Relaxed crystal structures

Tl2SrTe2 (R-3m), relaxed in r2SCAN+rVV10:
{"group": "R-3m", "cell": {"a": 4.721, "c": 27.992}, "sites": [["Tl", "6c", 0, 0, 0.2033], ["Sr", "3a", 0, 0, 0], ["Te", "6c", 0, 0, 0.402]]}

CaTm2Te4 (P2/m), relaxed in r2SCAN+rVV10:
{"group": "P2/m", "cell": {"a": 7.404, "b": 4.329, "c": 7.629, "beta": 107.95}, "sites": [["Ca", "1a", 0, 0, 0], ["Tm", "1f", 0, 0.5, 0.5], ["Tm", "1g", 0.5, 0, 0.5], ["Te", "2m", 0.2467, 0, 0.7374], ["Te", "2n", 0.2616, 0.5, 0.2568]]}
